Relaxed surfaces of BaCuPd (P-6m2)

Miller indices refer to the conventional cell with roughly a = 4.4 Å, c = 4.1 Å. A slab's termination, or an adsorbate's site, needn't be the most stable one. Unless it was free, the lattice is the bulk crystal's, which may come from another functional.

A (0001) slab (8 Ba, 8 Cu and 8 Pd atoms), relaxed in LDA:
24
Lattice="4.2897 0 0 0 7.43 0 0 0 33.1851" pbc="T T F"
Ba 0 7.348 8.223
Pd 2.145 1.238 10.02
Cu 0 2.522 9.96
Pd 0 4.965 10.142
Cu 2.145 6.177 10.164
Ba 2.145 3.7 12.205
Ba 0 0.029 12.257
Pd 2.145 1.242 14.435
Cu 0 2.486 14.42
Pd 0 4.958 14.402
Cu 2.145 6.194 14.415
Ba 0 0.006 16.598
Ba 2.145 3.721 16.587
Pd 0 4.957 18.75
Pd 2.145 1.243 18.783
Cu 0 2.479 18.77
Cu 2.145 6.201 18.765
Ba 2.145 3.744 20.928
Ba 0 7.415 20.98
Pd 2.145 1.25 23.043
Cu 0 2.462 23.021
Pd 0 4.953 23.166
Cu 2.145 6.237 23.225
Ba 2.145 3.633 24.963

A (10-12) slab (16 Ba, 16 Cu and 16 Pd atoms), relaxed in LDA with the first 22 atoms held:
48
Lattice="8.5794 0 0 0 8.6079 0 0 0 30.8062" pbc="T T F"
Cu 0 5.43 12.277
Cu 4.29 5.43 12.277
Pd 2.145 4.361 12.902
Pd 6.435 4.361 12.902
Ba 2.145 7.596 13.527
Ba 6.435 7.596 13.527
Cu 2.145 2.223 14.153
Cu 6.435 2.223 14.153
Pd 0 1.154 14.778
Pd 4.29 1.154 14.778
Ba 0 4.389 15.403
Ba 4.29 4.389 15.403
Cu 0 7.624 16.028
Cu 4.29 7.624 16.028
Pd 2.145 6.555 16.654
Pd 6.435 6.555 16.654
Ba 2.145 1.182 17.279
Ba 6.435 1.182 17.279
Cu 2.145 4.417 17.904
Cu 6.435 4.417 17.904
Pd 0 3.349 18.529
Pd 4.29 3.349 18.529
Ba 0 0.404 8.051
Cu 4.29 2.961 8.667
Cu 0 3.328 8.846
Pd 2.096 2.189 9.317
Pd 6.483 2.189 9.317
Ba 2.215 5.385 9.848
Ba 6.365 5.385 9.848
Cu 2.16 8.593 10.383
Cu 6.42 8.593 10.383
Pd 0 7.497 10.891
Pd 4.29 7.534 11.013
Ba 0 2.168 11.732
Ba 4.29 2.157 11.668
Ba 0 6.624 19.123
Ba 4.29 6.617 19.084
Cu 0 1.227 19.83
Cu 4.29 1.247 19.821
Pd 2.157 0.2 20.42
Pd 6.423 0.2 20.42
Ba 2.098 3.382 21.001
Ba 6.482 3.382 21.001
Cu 2.084 6.614 21.519
Cu 6.495 6.614 21.519
Pd 0 5.448 21.891
Pd 4.29 5.568 21.878
Ba 4.29 8.388 22.721
